Relaxed structures: Fm-3m CaTe(100) on Fm-3m PbTe(100)

1 cell of CaTe(100) on 1 of PbTe(100), with [01-1] along [011]; the film is strained by +2.3% and +2.3% in the plane and −0.6% along its normal. The learned potential PET-MAD placed the film on the substrate, for up to three pairs of terminations. DFT then relaxed up to 6 Å on each side of the interface, with the rest of the substrate held and the rest of the film rigid, and the same atoms of each slab alone.

The interface (6 Ca, 7 Pb and 13 Te atoms), relaxed in r2SCAN+rVV10:
26
Lattice="4.6017 0 0 0 4.6017 0 0 0 51.84" pbc="T T F"
Te 2.296 2.303 6.643
Pb 4.596 0.011 6.793
Pb 2.304 2.302 9.765
Te 0 4.597 9.864
Pb 0 0 13.158
Te 2.301 2.301 13.158
Te 0 0 16.412
Pb 2.301 2.301 16.412
Pb 0 0 19.665
Te 2.301 2.301 19.665
Pb 2.303 2.294 22.901
Te 0.003 4.593 22.903
Pb 0.001 4.59 26.136
Te 2.298 2.288 26.181
Ca 2.296 2.282 29.366
Te 4.597 4.583 29.377
Te 2.295 2.28 32.531
Ca 4.596 4.581 32.531
Ca 2.295 2.28 35.681
Te 4.596 4.58 35.681
Te 2.295 2.28 38.841
Ca 4.596 4.58 38.841
Ca 2.304 2.284 42.023
Te 4.599 4.583 41.975
Ca 4.597 4.574 45.047
Te 2.292 2.271 45.2

The strained slab of Fm-3m CaTe(100) alone (6 Ca and 6 Te atoms), relaxed in r2SCAN+rVV10:
12
Lattice="4.6017 0 0 0 4.6017 0 0 0 30.24" pbc="T T F"
Te 4.595 4.576 7.182
Ca 2.296 2.274 7.333
Te 2.293 2.277 10.405
Ca 4.596 4.578 10.356
Ca 2.293 2.277 13.54
Te 4.594 4.578 13.54
Te 2.293 2.277 16.699
Ca 4.594 4.578 16.699
Te 4.597 4.58 19.834
Ca 2.302 2.282 19.882
Ca 4.595 4.572 22.905
Te 2.29 2.269 23.058
